Relaxed point defects in MgZn3Se4 (P-43m)

Each is one defect in a periodic cell, named by the atoms that it adds and removes. Nearby atoms may have rearranged, and its site needn't be the most stable one. Unless it was free, the lattice is the bulk crystal's, which may come from another functional.

One interstitial H atom (HMg6Se24Zn18, charge +1), loosely relaxed in r2SCAN:
49
Lattice="-5.7378 -5.7378 5.7378 -5.7378 5.7378 5.7378 -5.7378 0 -11.4757" pbc="T T T"
Se -7.261 1.43 -7.175
Zn -8.461 -2.787 -5.884
Mg -5.707 0.004 -5.724
Zn -8.642 2.879 -5.71
Se -9.739 -4.476 -4.497
Se -7.196 -1.467 -4.274
Se -10.014 1.472 -4.273
H -10.421 -3.551 -3.558
Zn -8.595 0.023 -2.904
Zn -2.871 -0.012 -2.864
Zn -11.45 2.885 -2.89
Zn -5.72 2.849 -2.847
Zn -11.926 -2.478 -2.492
Se -7.208 -4.256 -1.465
Se -10 -1.471 -1.481
Se -4.271 -1.467 -1.467
Se -12.893 1.439 -1.526
Se -7.219 1.464 -1.475
Se -9.999 4.267 -1.467
Zn -8.618 -2.899 0.031
Mg -11.434 0.032 0.024
Mg -5.757 -0.011 -0.01
Zn -8.599 2.862 0.01
Se -12.891 -1.506 1.444
Se -10.005 -4.277 1.486
Se -7.232 -1.465 1.461
Se -1.484 -1.475 1.482
Se -9.991 1.482 1.487
Se -4.302 1.466 1.468
Se -7.211 4.272 1.473
Zn -2.916 -0.009 2.825
Zn -5.769 -2.858 2.857
Zn -14.209 -0.119 2.947
Zn -8.608 -0.007 2.879
Zn -11.462 2.866 2.873
Zn -5.758 2.866 2.868
Se -7.227 -4.249 4.264
Se -10.021 -1.46 4.273
Se -4.281 -1.471 4.26
Se -7.211 1.468 4.273
Zn -8.67 -2.906 5.718
Mg -11.484 0.003 5.747
Mg -5.731 0.015 5.728
Zn -8.614 2.863 5.73
Mg -5.834 5.679 5.67
Se -7.278 -1.433 7.161
Se -10.037 1.5 7.202
Zn -8.672 0.041 8.585
Se -10.006 -1.469 9.999

One interstitial H atom (HMg6Se24Zn18, charge -1), loosely relaxed in r2SCAN:
49
Lattice="-5.7378 -5.7378 5.7378 -5.7378 5.7378 5.7378 -5.7378 0 -11.4757" pbc="T T T"
Zn -8.601 -0.005 -8.577
Se -10.013 -1.479 -7.161
Se -7.282 1.468 -7.102
Zn -8.523 -2.83 -5.716
Mg -11.451 0.032 -5.698
Mg -5.702 0.042 -5.737
Zn -8.649 2.962 -5.702
Mg -11.631 -5.513 -5.518
H -12.735 -4.36 -4.411
Se -9.797 -4.268 -4.242
Se -7.139 -1.424 -4.244
Se -9.964 1.483 -4.232
Se -12.957 4.197 -4.206
Zn -11.94 -3.379 -3.381
Zn -2.861 0.013 -2.9
Zn -14.38 0.037 -2.763
Zn -8.615 -0.045 -2.794
Zn -11.444 2.848 -2.841
Se -10.042 -1.525 -1.537
Se -4.234 -1.445 -1.452
Se -7.179 1.485 -1.47
Se -9.97 4.293 -1.46
Se -7.136 -4.241 -1.42
Se -12.894 1.476 -1.42
Se -15.84 -1.348 -1.344
Zn -8.615 -2.781 -0.055
Mg -11.382 -0.038 -0.026
Mg -5.705 0.044 0.012
Zn -8.582 2.871 0.003
Se -9.969 -4.231 1.45
Se -12.887 -1.453 1.48
Se -7.189 -1.428 1.452
Se -9.978 1.478 1.478
Se -4.288 1.505 1.525
Se -7.189 4.277 1.469
Zn -5.727 -2.829 2.847
Zn -11.441 -2.86 2.867
Zn -14.231 0.001 2.917
Zn -8.585 0.001 2.883
Zn -11.441 2.88 2.881
Zn -5.712 2.94 2.931
Se -7.217 -4.225 4.175
Se -9.983 -1.469 4.278
Se -7.185 1.483 4.278
Zn -8.549 -2.895 5.783
Mg -11.43 0 5.76
Zn -8.587 2.857 5.756
Se -7.271 -1.346 7.218
Se -9.997 1.485 7.235

One interstitial H atom (HMg12Se48Zn36, atomic moments summing to 0.6 μB), relaxed in r2SCAN:
97
Lattice="5.7378 11.4757 5.7378 5.7378 5.7378 -11.4757 -5.7378 11.4757 -5.7378" pbc="T T T"
Se 4.263 12.945 -12.947
Se 1.469 15.744 -12.946
Se 4.289 18.692 -12.921
Se 4.255 24.412 -12.941
Zn 2.865 14.342 -11.474
Mg 0.004 17.203 -11.461
Mg 5.747 17.209 -11.46
Zn 2.84 20.094 -11.491
Mg 5.73 22.953 -11.472
Mg 5.721 5.787 -11.42
Se 4.228 10.068 -10.024
Se 1.461 12.951 -10.011
Se 7.208 12.953 -10.002
Se -1.476 15.738 -10.005
Se 4.262 15.746 -10.004
Se 1.466 18.685 -10.003
Se 7.204 18.69 -10.001
Se 4.249 21.483 -10.019
Se 7.2 24.423 -10.008
H 4.852 7.327 -9.895
Zn 5.648 8.512 -8.707
Zn 2.848 11.503 -8.583
Zn 8.582 11.463 -8.594
Zn 0.002 14.347 -8.613
Zn 5.729 14.346 -8.604
Zn 2.865 17.215 -8.606
Zn 8.598 17.21 -8.602
Zn 5.718 20.088 -8.614
Zn 2.858 22.949 -8.612
Zn 8.593 22.948 -8.606
Zn 5.727 25.81 -8.604
Se 7.156 9.953 -7.264
Se 4.233 7.191 -7.151
Se 1.464 10.007 -7.202
Se -1.455 12.939 -7.219
Se 4.269 12.952 -7.192
Se 1.467 15.746 -7.205
Se 7.2 15.744 -7.201
Se 4.262 18.684 -7.203
Se 1.463 21.48 -7.206
Se 7.182 21.489 -7.216
Se 4.257 24.415 -7.205
Mg 5.741 11.445 -5.763
Zn -2.803 14.386 -5.767
Zn 2.851 8.625 -5.707
Mg 0 11.478 -5.732
Zn 2.864 14.347 -5.729
Zn 8.592 14.332 -5.735
Mg 0.012 17.227 -5.735
Mg 5.737 17.221 -5.731
Zn 2.86 20.081 -5.733
Zn 8.594 20.096 -5.745
Mg 5.726 22.951 -5.731
Se 1.463 7.198 -4.262
Se -1.456 9.99 -4.272
Se 4.268 10.014 -4.257
Se -4.134 12.93 -4.281
Se 1.466 12.947 -4.262
Se 7.187 12.929 -4.279
Se 4.263 15.749 -4.266
Se 9.992 15.728 -4.263
Se -1.452 15.768 -4.258
Se 1.463 18.692 -4.258
Se 7.203 18.691 -4.263
Se 4.259 21.482 -4.261
Zn 2.865 5.733 -2.868
Zn 0.003 8.595 -2.867
Zn 5.729 8.6 -2.864
Zn 2.862 11.475 -2.861
Zn 5.73 14.337 -2.874
Zn 0.006 14.35 -2.866
Zn 2.862 17.214 -2.867
Zn 8.597 17.207 -2.863
Zn -0.014 20.09 -2.855
Zn 5.725 20.078 -2.863
Zn 2.851 22.939 -2.857
Zn -2.801 11.441 -2.825
Se 1.469 4.268 -1.465
Se 4.264 7.203 -1.464
Se 1.464 10.004 -1.468
Se 4.265 12.941 -1.465
Se 1.467 15.75 -1.464
Se 7.192 15.732 -1.47
Se 4.259 18.683 -1.461
Se 1.435 21.499 -1.447
Mg 0.007 5.754 -0.005
Zn 2.868 8.61 0
Mg 5.735 11.474 0.005
Zn 2.866 14.346 -0.003
Zn 8.595 14.338 0.001
Mg 5.732 17.211 -0.001
Zn 2.851 20.091 -0.007
Se 4.262 10.009 1.473
Se 7.202 12.941 1.475
Se 4.261 15.75 1.471
Zn 5.732 14.347 2.862
Se 4.261 12.954 4.262
